Relaxed structures from a DFT study of an adlayer of atomic N on Hf/N-terminated HfN(100)

They can include metastable forms and reference structures, such as a clean host or a free molecule. Learned potentials proposed many of the starting structures, and made any amorphous part.

A slab (Hf40N50), relaxed in rev-vdW-DF2 with the first 40 atoms held:
90
Lattice="10.1277 0 0 0 10.1277 0 0 0 22.5" pbc="T T F"
N 0.01 0 6
Hf 5.074 0 6
N 3.048 1.013 6
Hf 8.112 1.013 6
Hf 1.023 2.026 6
N 6.087 2.026 6
Hf 4.061 3.038 6
N 9.125 3.038 6
N 2.035 4.051 6
Hf 7.099 4.051 6
Hf 0.01 5.064 6
N 5.074 5.064 6
Hf 3.048 6.077 6
N 8.112 6.077 6
N 1.023 7.089 6
Hf 6.087 7.089 6
N 4.061 8.102 6
Hf 9.125 8.102 6
Hf 2.035 9.115 6
N 7.099 9.115 6
Hf 0.01 0 8.265
N 5.074 0 8.265
Hf 3.048 1.013 8.265
N 8.112 1.013 8.265
N 1.023 2.026 8.265
Hf 6.087 2.026 8.265
N 4.061 3.038 8.265
Hf 9.125 3.038 8.265
Hf 2.035 4.051 8.265
N 7.099 4.051 8.265
N 0.01 5.064 8.265
Hf 5.074 5.064 8.265
N 3.048 6.077 8.265
Hf 8.112 6.077 8.265
Hf 1.023 7.089 8.265
N 6.087 7.089 8.265
Hf 4.061 8.102 8.265
N 9.125 8.102 8.265
N 2.035 9.115 8.265
Hf 7.099 9.115 8.265
N 9.122 3.038 10.435
Hf 5.073 0.008 10.501
Hf 1.01 2.037 10.521
N 6.085 2.038 10.48
Hf 4.107 3.062 10.544
Hf 0.017 5.053 10.544
Hf 6.067 7.098 10.496
N 4.071 8.079 10.506
Hf 9.145 8.111 10.473
Hf 2.076 9.052 10.546
N 0.008 0.005 10.643
N 3.066 1.009 10.604
Hf 7.122 4.021 10.562
N 2.038 4.058 10.636
N 1.013 7.095 10.556
N 7.069 9.145 10.606
N 5.08 5.081 10.677
Hf 3.018 6.115 10.654
N 8.142 6.072 10.683
Hf 8.059 1.094 10.819
N 1.134 1.935 12.532
N 6.369 7.005 12.604
N 8.827 8.456 12.56
N 4.882 9.932 12.612
N 3.984 3.042 12.67
N 10.068 4.829 12.664
Hf 3.072 1.014 12.848
N 6.98 3.762 12.786
N 2.97 5.971 12.772
N 2.075 9.161 12.799
N 7.397 0.943 12.901
N 8.738 1.466 12.867
Hf 0.09 10.061 12.911
Hf 2.001 3.984 13.011
Hf 5.14 5.134 13.034
Hf 8.452 6.237 13.013
Hf 6.761 9.056 13.055
Hf 1.288 7.023 13.827
N 5.592 7.232 13.822
N 1.328 2.023 13.945
N 7.197 4.797 13.877
N 9.384 8.056 13.874
Hf 3.833 8.345 13.982
N 4.865 0.182 14.067
Hf 6.064 2.174 14.146
Hf 8.857 3.24 14.111
N 4.229 3.487 14.069
N 0.231 5.081 14.111
N 2.461 7.618 15.198
N 7.582 2.403 15.319

A slab (Hf40N50), relaxed in rev-vdW-DF2 with the first 40 atoms held:
90
Lattice="10.1277 0 0 0 10.1277 0 0 0 22.5" pbc="T T F"
N 0.01 0 6
Hf 5.074 0 6
N 3.048 1.013 6
Hf 8.112 1.013 6
Hf 1.023 2.026 6
N 6.087 2.026 6
Hf 4.061 3.038 6
N 9.125 3.038 6
N 2.035 4.051 6
Hf 7.099 4.051 6
Hf 0.01 5.064 6
N 5.074 5.064 6
Hf 3.048 6.077 6
N 8.112 6.077 6
N 1.023 7.089 6
Hf 6.087 7.089 6
N 4.061 8.102 6
Hf 9.125 8.102 6
Hf 2.035 9.115 6
N 7.099 9.115 6
Hf 0.01 0 8.265
N 5.074 0 8.265
Hf 3.048 1.013 8.265
N 8.112 1.013 8.265
N 1.023 2.026 8.265
Hf 6.087 2.026 8.265
N 4.061 3.038 8.265
Hf 9.125 3.038 8.265
Hf 2.035 4.051 8.265
N 7.099 4.051 8.265
N 0.01 5.064 8.265
Hf 5.074 5.064 8.265
N 3.048 6.077 8.265
Hf 8.112 6.077 8.265
Hf 1.023 7.089 8.265
N 6.087 7.089 8.265
Hf 4.061 8.102 8.265
N 9.125 8.102 8.265
N 2.035 9.115 8.265
Hf 7.099 9.115 8.265
N 6.058 2.056 10.408
Hf 5.041 0.016 10.532
Hf 4.101 3.041 10.506
Hf 7.106 4.053 10.549
N 1.009 7.077 10.485
Hf 6.068 7.127 10.502
N 4.074 8.087 10.463
Hf 9.151 8.065 10.512
Hf 2.088 9.034 10.544
Hf 1.021 2.018 10.59
N 9.112 3.018 10.633
N 2.02 4.055 10.618
N 5.073 5.097 10.622
Hf 10.118 5.071 10.581
Hf 3 6.122 10.562
N 8.11 6.071 10.635
N 7.091 9.158 10.643
N 0.059 10.092 10.634
N 3.044 1.012 10.685
Hf 8.07 1.064 10.672
N 7.239 1.269 12.634
N 4.191 3.192 12.589
N 6.159 7.083 12.559
N 8.913 8.123 12.606
N 4.88 9.938 12.639
N 10.043 5.074 12.704
N 2.013 8.546 12.713
N 1.099 2.079 12.758
N 7.198 4.087 12.779
N 3.015 5.976 12.768
N 8.542 0.802 12.893
Hf 2.039 4.029 12.884
Hf 4.99 5.211 12.876
Hf 0.144 9.87 12.919
Hf 6.952 9.251 12.958
Hf 3.306 1.207 13.063
Hf 8.081 6.176 13.144
Hf 9.217 2.986 13.427
N 2.116 9.737 13.618
N 6.016 7.518 13.918
N 9.494 7.966 13.945
N 5.07 0.275 14.039
N 3.782 3.199 14.013
N 6.689 4.786 14.041
Hf 1.298 6.858 14.041
Hf 3.869 8.337 14.002
Hf 6.333 2.531 14.145
N 0.391 4.751 14.102
N 8.072 2.484 14.947
N 2.665 7.458 15.265

A slab (Hf40N50), relaxed in rev-vdW-DF2 with the first 40 atoms held:
90
Lattice="10.1277 0 0 0 10.1277 0 0 0 22.5" pbc="T T F"
N 0.01 0 6
Hf 5.074 0 6
N 3.048 1.013 6
Hf 8.112 1.013 6
Hf 1.023 2.026 6
N 6.087 2.026 6
Hf 4.061 3.038 6
N 9.125 3.038 6
N 2.035 4.051 6
Hf 7.099 4.051 6
Hf 0.01 5.064 6
N 5.074 5.064 6
Hf 3.048 6.077 6
N 8.112 6.077 6
N 1.023 7.089 6
Hf 6.087 7.089 6
N 4.061 8.102 6
Hf 9.125 8.102 6
Hf 2.035 9.115 6
N 7.099 9.115 6
Hf 0.01 0 8.265
N 5.074 0 8.265
Hf 3.048 1.013 8.265
N 8.112 1.013 8.265
N 1.023 2.026 8.265
Hf 6.087 2.026 8.265
N 4.061 3.038 8.265
Hf 9.125 3.038 8.265
Hf 2.035 4.051 8.265
N 7.099 4.051 8.265
N 0.01 5.064 8.265
Hf 5.074 5.064 8.265
N 3.048 6.077 8.265
Hf 8.112 6.077 8.265
Hf 1.023 7.089 8.265
N 6.087 7.089 8.265
Hf 4.061 8.102 8.265
N 9.125 8.102 8.265
N 2.035 9.115 8.265
Hf 7.099 9.115 8.265
Hf 5.049 0.014 10.493
N 6.085 2.032 10.456
Hf 4.108 3.04 10.502
N 9.137 3.049 10.467
Hf 7.128 4.02 10.533
N 1.006 7.071 10.474
Hf 6.06 7.1 10.479
N 4.069 8.073 10.457
Hf 9.14 8.097 10.499
Hf 1.004 2.051 10.607
N 2.023 4.066 10.64
Hf 0.005 5.077 10.588
N 5.087 5.072 10.645
Hf 3.023 6.112 10.612
Hf 2.076 9.032 10.571
N 7.061 9.143 10.63
N 3.037 1.018 10.652
N 8.128 6.073 10.688
N 0.045 10.112 10.673
Hf 8.069 1.08 10.771
N 6.135 6.98 12.537
N 4.154 3.145 12.569
N 8.781 8.33 12.644
N 4.802 9.889 12.588
N 10.069 5.092 12.749
N 1.942 8.407 12.66
N 8.768 1.356 12.841
N 1.202 2.077 12.77
N 7.143 3.797 12.75
N 3.102 5.951 12.814
N 7.383 0.976 12.858
Hf 2.033 4.034 12.918
Hf 0.119 9.974 12.902
Hf 3.231 1.195 13.006
Hf 5.089 5.118 12.963
Hf 6.734 9.102 12.99
Hf 8.156 6.244 13.051
N 2.097 9.655 13.413
Hf 8.98 3.211 13.885
N 5.897 7.31 13.926
N 9.422 7.993 13.948
Hf 3.788 8.216 13.923
N 4.99 0.165 14.018
N 3.886 3.183 14.015
N 6.984 4.71 13.957
Hf 6.184 2.267 14.11
Hf 1.199 6.881 14.074
N 0.442 4.813 14.172
N 7.764 2.431 15.206
N 2.575 7.532 15.27

A slab (Hf40N51), relaxed in rev-vdW-DF2 with the first 40 atoms held:
91
Lattice="10.1277 0 0 0 10.1277 0 0 0 22.5" pbc="T T F"
N 0.01 0 6
Hf 5.074 0 6
N 3.048 1.013 6
Hf 8.112 1.013 6
Hf 1.023 2.026 6
N 6.087 2.026 6
Hf 4.061 3.038 6
N 9.125 3.038 6
N 2.035 4.051 6
Hf 7.099 4.051 6
Hf 0.01 5.064 6
N 5.074 5.064 6
Hf 3.048 6.077 6
N 8.112 6.077 6
N 1.023 7.089 6
Hf 6.087 7.089 6
N 4.061 8.102 6
Hf 9.125 8.102 6
Hf 2.035 9.115 6
N 7.099 9.115 6
Hf 0.01 0 8.265
N 5.074 0 8.265
Hf 3.048 1.013 8.265
N 8.112 1.013 8.265
N 1.023 2.026 8.265
Hf 6.087 2.026 8.265
N 4.061 3.038 8.265
Hf 9.125 3.038 8.265
Hf 2.035 4.051 8.265
N 7.099 4.051 8.265
N 0.01 5.064 8.265
Hf 5.074 5.064 8.265
N 3.048 6.077 8.265
Hf 8.112 6.077 8.265
Hf 1.023 7.089 8.265
N 6.087 7.089 8.265
Hf 4.061 8.102 8.265
N 9.125 8.102 8.265
N 2.035 9.115 8.265
Hf 7.099 9.115 8.265
N 9.107 3.032 10.44
Hf 0.994 2.026 10.524
N 6.094 2.036 10.459
Hf 4.106 3.056 10.543
N 8.115 6.068 10.506
N 1 7.091 10.548
N 4.071 8.08 10.495
N 7.106 9.155 10.466
N 3.09 1.016 10.566
N 1.993 4.047 10.584
Hf 7.122 4.042 10.614
Hf 6.097 7.102 10.562
Hf 9.103 8.105 10.577
Hf 2.083 9.063 10.608
N 0.007 10.109 10.649
Hf 5.106 10.102 10.634
N 5.088 5.095 10.656
Hf 10.082 5.067 10.747
Hf 3.004 6.094 10.658
Hf 8.039 1.056 10.909
N 1.151 1.957 12.515
N 3.999 3.078 12.601
N 2.914 5.818 12.696
N 6.381 7.149 12.661
N 8.758 8.417 12.688
N 2.184 9.279 12.72
N 4.913 10.036 12.679
N 6.992 3.761 12.796
N 10.121 4.934 12.753
N 7.341 0.943 12.935
Hf 3.116 1.071 12.867
N 8.719 1.403 12.901
Hf 1.978 3.94 13.019
Hf 5.104 5.135 13.019
Hf 0.146 10.079 13.022
N 5.234 7.193 13.531
N 9.846 8.13 13.646
Hf 6.753 9.063 13.62
Hf 1.331 6.844 13.785
N 1.252 1.887 13.943
N 7.075 4.736 13.919
N 4.121 3.453 14.013
Hf 8.189 6.636 13.965
N 4.836 0.285 14.135
Hf 8.858 3.232 14.074
Hf 3.75 8.476 14.062
Hf 6.078 2.257 14.182
N 0.252 4.987 14.208
N 7.418 7.955 15.102
N 2.44 7.564 15.176
N 7.633 2.41 15.326

A slab (Hf40N51), relaxed in rev-vdW-DF2 with the first 40 atoms held:
91
Lattice="10.1277 0 0 0 10.1277 0 0 0 22.5" pbc="T T F"
N 0.01 0 6
Hf 5.074 0 6
N 3.048 1.013 6
Hf 8.112 1.013 6
Hf 1.023 2.026 6
N 6.087 2.026 6
Hf 4.061 3.038 6
N 9.125 3.038 6
N 2.035 4.051 6
Hf 7.099 4.051 6
Hf 0.01 5.064 6
N 5.074 5.064 6
Hf 3.048 6.077 6
N 8.112 6.077 6
N 1.023 7.089 6
Hf 6.087 7.089 6
N 4.061 8.102 6
Hf 9.125 8.102 6
Hf 2.035 9.115 6
N 7.099 9.115 6
Hf 0.01 0 8.265
N 5.074 0 8.265
Hf 3.048 1.013 8.265
N 8.112 1.013 8.265
N 1.023 2.026 8.265
Hf 6.087 2.026 8.265
N 4.061 3.038 8.265
Hf 9.125 3.038 8.265
Hf 2.035 4.051 8.265
N 7.099 4.051 8.265
N 0.01 5.064 8.265
Hf 5.074 5.064 8.265
N 3.048 6.077 8.265
Hf 8.112 6.077 8.265
Hf 1.023 7.089 8.265
N 6.087 7.089 8.265
Hf 4.061 8.102 8.265
N 9.125 8.102 8.265
N 2.035 9.115 8.265
Hf 7.099 9.115 8.265
N 6.112 2.048 10.438
N 8.155 6.04 10.42
N 4.029 8.109 10.415
Hf 4.099 3.04 10.503
N 9.118 3.05 10.463
N 0.996 7.085 10.537
Hf 5.082 0.016 10.602
N 3.07 1.032 10.59
Hf 0.989 2.003 10.556
N 1.985 4.055 10.6
N 5.08 5.089 10.611
Hf 2.986 6.125 10.583
Hf 6.054 7.112 10.598
Hf 9.133 8.078 10.596
Hf 2.088 9.094 10.592
N 7.09 9.111 10.593
N 0.034 10.088 10.644
Hf 7.128 4.036 10.729
Hf 10.077 5.055 10.81
Hf 8.085 1.053 10.858
N 4.075 3.114 12.513
N 6.697 6.74 12.533
N 4.995 0.034 12.618
N 1.24 1.989 12.699
N 2.94 5.942 12.704
N 8.955 8.2 12.743
N 2.269 9.248 12.706
N 8.851 1.325 12.815
N 6.994 3.886 12.804
N 0.025 4.905 12.839
N 5.377 7.263 12.76
N 7.467 0.914 12.918
Hf 2.107 4.048 12.873
Hf 5.111 5.11 12.93
Hf 3.218 1.146 13.027
Hf 0.26 9.927 13.052
Hf 6.853 8.966 13.236
Hf 3.899 8.362 13.827
N 3.973 3.22 13.944
N 9.883 8.043 13.881
Hf 1.421 6.793 14.002
N 4.955 0.166 14.089
N 1.197 1.471 14.134
N 6.828 4.566 14.097
Hf 8.131 6.483 14.092
Hf 6.459 2.318 14.25
Hf 9.588 2.79 14.191
N 0.499 4.811 14.249
N 7.138 7.889 14.893
N 2.758 7.55 15.173
N 8.084 2.314 15.309

A slab (Hf40N51), relaxed in rev-vdW-DF2 with the first 40 atoms held:
91
Lattice="10.1277 0 0 0 10.1277 0 0 0 22.5" pbc="T T F"
N 0.01 0 6
Hf 5.074 0 6
N 3.048 1.013 6
Hf 8.112 1.013 6
Hf 1.023 2.026 6
N 6.087 2.026 6
Hf 4.061 3.038 6
N 9.125 3.038 6
N 2.035 4.051 6
Hf 7.099 4.051 6
Hf 0.01 5.064 6
N 5.074 5.064 6
Hf 3.048 6.077 6
N 8.112 6.077 6
N 1.023 7.089 6
Hf 6.087 7.089 6
N 4.061 8.102 6
Hf 9.125 8.102 6
Hf 2.035 9.115 6
N 7.099 9.115 6
Hf 0.01 0 8.265
N 5.074 0 8.265
Hf 3.048 1.013 8.265
N 8.112 1.013 8.265
N 1.023 2.026 8.265
Hf 6.087 2.026 8.265
N 4.061 3.038 8.265
Hf 9.125 3.038 8.265
Hf 2.035 4.051 8.265
N 7.099 4.051 8.265
N 0.01 5.064 8.265
Hf 5.074 5.064 8.265
N 3.048 6.077 8.265
Hf 8.112 6.077 8.265
Hf 1.023 7.089 8.265
N 6.087 7.089 8.265
Hf 4.061 8.102 8.265
N 9.125 8.102 8.265
N 2.035 9.115 8.265
Hf 7.099 9.115 8.265
N 9.122 3.053 10.449
N 8.158 6.048 10.428
N 4.026 8.103 10.429
Hf 1.003 2.03 10.527
N 6.109 2.049 10.453
Hf 4.107 3.051 10.528
N 1.003 7.09 10.547
Hf 5.086 0.005 10.58
N 3.08 1.02 10.572
Hf 7.148 4.036 10.63
N 1.997 4.06 10.599
N 5.087 5.076 10.636
Hf 6.049 7.101 10.618
Hf 9.123 8.086 10.596
Hf 2.073 9.077 10.592
N 7.088 9.123 10.574
N 0.014 10.101 10.646
Hf 2.993 6.1 10.656
Hf 10.094 5.071 10.79
Hf 8.073 1.063 10.863
N 1.187 1.951 12.527
N 6.74 6.816 12.536
N 4.971 0 12.613
N 4.021 3.078 12.577
N 2.947 5.849 12.724
N 8.96 8.29 12.742
N 2.232 9.248 12.738
N 8.786 1.392 12.843
N 7.054 3.76 12.835
N 0.023 4.976 12.81
N 5.377 7.201 12.814
N 7.421 0.921 12.912
Hf 3.147 1.069 12.9
Hf 2.013 3.954 13.026
Hf 5.15 5.055 12.961
Hf 0.192 10.053 13.053
Hf 6.84 8.982 13.223
Hf 1.423 6.867 13.914
N 9.89 8.16 13.895
Hf 3.938 8.371 13.884
N 1.21 1.916 13.965
N 4.14 3.373 13.996
N 7.046 4.627 14.046
N 4.89 0.213 14.079
Hf 9.011 3.154 14.08
Hf 8.203 6.586 14.099
Hf 6.203 2.218 14.211
N 0.339 4.982 14.26
N 7.129 7.954 14.9
N 2.724 7.558 15.16
N 7.791 2.322 15.322

A slab (Hf40N52), relaxed in rev-vdW-DF2 with the first 40 atoms held:
92
Lattice="10.1277 0 0 0 10.1277 0 0 0 22.5" pbc="T T F"
N 0.01 0 6
Hf 5.074 0 6
N 3.048 1.013 6
Hf 8.112 1.013 6
Hf 1.023 2.026 6
N 6.087 2.026 6
Hf 4.061 3.038 6
N 9.125 3.038 6
N 2.035 4.051 6
Hf 7.099 4.051 6
Hf 0.01 5.064 6
N 5.074 5.064 6
Hf 3.048 6.077 6
N 8.112 6.077 6
N 1.023 7.089 6
Hf 6.087 7.089 6
N 4.061 8.102 6
Hf 9.125 8.102 6
Hf 2.035 9.115 6
N 7.099 9.115 6
Hf 0.01 0 8.265
N 5.074 0 8.265
Hf 3.048 1.013 8.265
N 8.112 1.013 8.265
N 1.023 2.026 8.265
Hf 6.087 2.026 8.265
N 4.061 3.038 8.265
Hf 9.125 3.038 8.265
Hf 2.035 4.051 8.265
N 7.099 4.051 8.265
N 0.01 5.064 8.265
Hf 5.074 5.064 8.265
N 3.048 6.077 8.265
Hf 8.112 6.077 8.265
Hf 1.023 7.089 8.265
N 6.087 7.089 8.265
Hf 4.061 8.102 8.265
N 9.125 8.102 8.265
N 2.035 9.115 8.265
Hf 7.099 9.115 8.265
N 9.13 3.073 10.395
N 6.083 2.023 10.542
Hf 4.086 3.045 10.539
Hf 0.016 5.064 10.502
N 1.018 7.083 10.487
Hf 6.053 7.081 10.489
N 4.069 8.093 10.483
N 3.058 0.994 10.64
Hf 1.034 2.04 10.55
Hf 7.106 4.021 10.627
N 2.031 4.087 10.604
N 5.089 5.052 10.58
N 8.126 6.069 10.607
Hf 9.13 8.109 10.565
Hf 2.053 9.064 10.56
N 7.061 9.1 10.594
Hf 5.048 10.119 10.631
N 0.005 0.009 10.665
Hf 8.079 1.081 10.703
Hf 3.052 6.121 10.701
N 1.234 2.004 12.581
N 3.877 3.231 12.628
N 9.975 4.801 12.598
N 6.278 6.909 12.566
N 8.737 1.694 12.66
N 9.129 8.176 12.653
N 1.914 8.73 12.729
N 4.83 10.009 12.737
N 7.14 3.913 12.82
N 3.107 6.12 12.777
Hf 10.12 0.142 12.949
N 7.787 0.626 12.851
Hf 8.294 6.088 12.935
Hf 1.877 4.175 13.016
Hf 6.862 8.887 13.14
Hf 3.192 1.249 13.219
Hf 5.154 5.055 13.226
N 5.594 7.224 13.813
N 1.842 9.746 13.838
N 4.506 2.858 13.898
N 0.128 5.385 13.935
Hf 6.374 1.815 14.026
N 1.065 2.374 13.963
N 3.231 5.466 14.037
Hf 3.685 8.215 13.981
Hf 8.968 3.296 14.144
N 7.146 4.769 14.072
N 8.722 8.08 14.081
Hf 0.804 7.484 14.158
N 5.191 10.041 14.197
N 7.781 2.248 15.283
N 2.349 7.64 15.319

A slab (Hf40N52), relaxed in rev-vdW-DF2 with the first 40 atoms held:
92
Lattice="10.1277 0 0 0 10.1277 0 0 0 22.5" pbc="T T F"
N 0.01 0 6
Hf 5.074 0 6
N 3.048 1.013 6
Hf 8.112 1.013 6
Hf 1.023 2.026 6
N 6.087 2.026 6
Hf 4.061 3.038 6
N 9.125 3.038 6
N 2.035 4.051 6
Hf 7.099 4.051 6
Hf 0.01 5.064 6
N 5.074 5.064 6
Hf 3.048 6.077 6
N 8.112 6.077 6
N 1.023 7.089 6
Hf 6.087 7.089 6
N 4.061 8.102 6
Hf 9.125 8.102 6
Hf 2.035 9.115 6
N 7.099 9.115 6
Hf 0.01 0 8.265
N 5.074 0 8.265
Hf 3.048 1.013 8.265
N 8.112 1.013 8.265
N 1.023 2.026 8.265
Hf 6.087 2.026 8.265
N 4.061 3.038 8.265
Hf 9.125 3.038 8.265
Hf 2.035 4.051 8.265
N 7.099 4.051 8.265
N 0.01 5.064 8.265
Hf 5.074 5.064 8.265
N 3.048 6.077 8.265
Hf 8.112 6.077 8.265
Hf 1.023 7.089 8.265
N 6.087 7.089 8.265
Hf 4.061 8.102 8.265
N 9.125 8.102 8.265
N 2.035 9.115 8.265
Hf 7.099 9.115 8.265
N 9.127 3.079 10.395
Hf 1.033 2.002 10.543
N 6.091 2.035 10.52
Hf 4.104 3.051 10.504
Hf 10.114 5.059 10.521
N 1.027 7.093 10.457
Hf 6.052 7.069 10.496
N 4.07 8.084 10.479
Hf 5.06 0.013 10.59
N 3.066 0.991 10.617
Hf 7.107 4.029 10.637
N 2.006 4.051 10.572
N 5.081 5.065 10.594
N 8.119 6.07 10.64
Hf 9.141 8.114 10.567
N 7.053 9.112 10.583
Hf 8.093 1.093 10.669
Hf 3.037 6.081 10.67
N 0.043 10.099 10.692
Hf 2.107 9.016 10.9
N 8.818 1.669 12.643
N 1.217 1.963 12.576
N 3.914 3.235 12.59
N 10.019 4.878 12.617
N 6.286 6.953 12.608
N 9.03 8.212 12.587
N 2.972 5.895 12.703
N 4.912 10.104 12.715
N 7.732 0.752 12.811
N 7.157 3.924 12.818
Hf 1.841 4.04 12.894
N 2.277 8.267 12.871
Hf 10.019 0.037 13.025
Hf 8.31 6.12 13.04
Hf 6.896 8.977 13.003
Hf 3.211 1.298 13.142
N 1.979 9.668 13.114
Hf 5.101 5.058 13.258
N 5.475 7.233 13.768
N 4.524 2.931 13.879
Hf 6.424 1.975 14.043
N 1.122 2.244 13.995
N 8.799 8.223 13.999
Hf 9.068 3.257 14.138
N 7.091 4.752 14.086
N 0.02 5.238 14.064
N 3.091 5.334 14.065
N 5.293 0.113 14.171
Hf 3.952 8.544 14.243
Hf 1.6 6.838 14.303
N 7.868 2.286 15.312
N 2.661 7.84 15.546
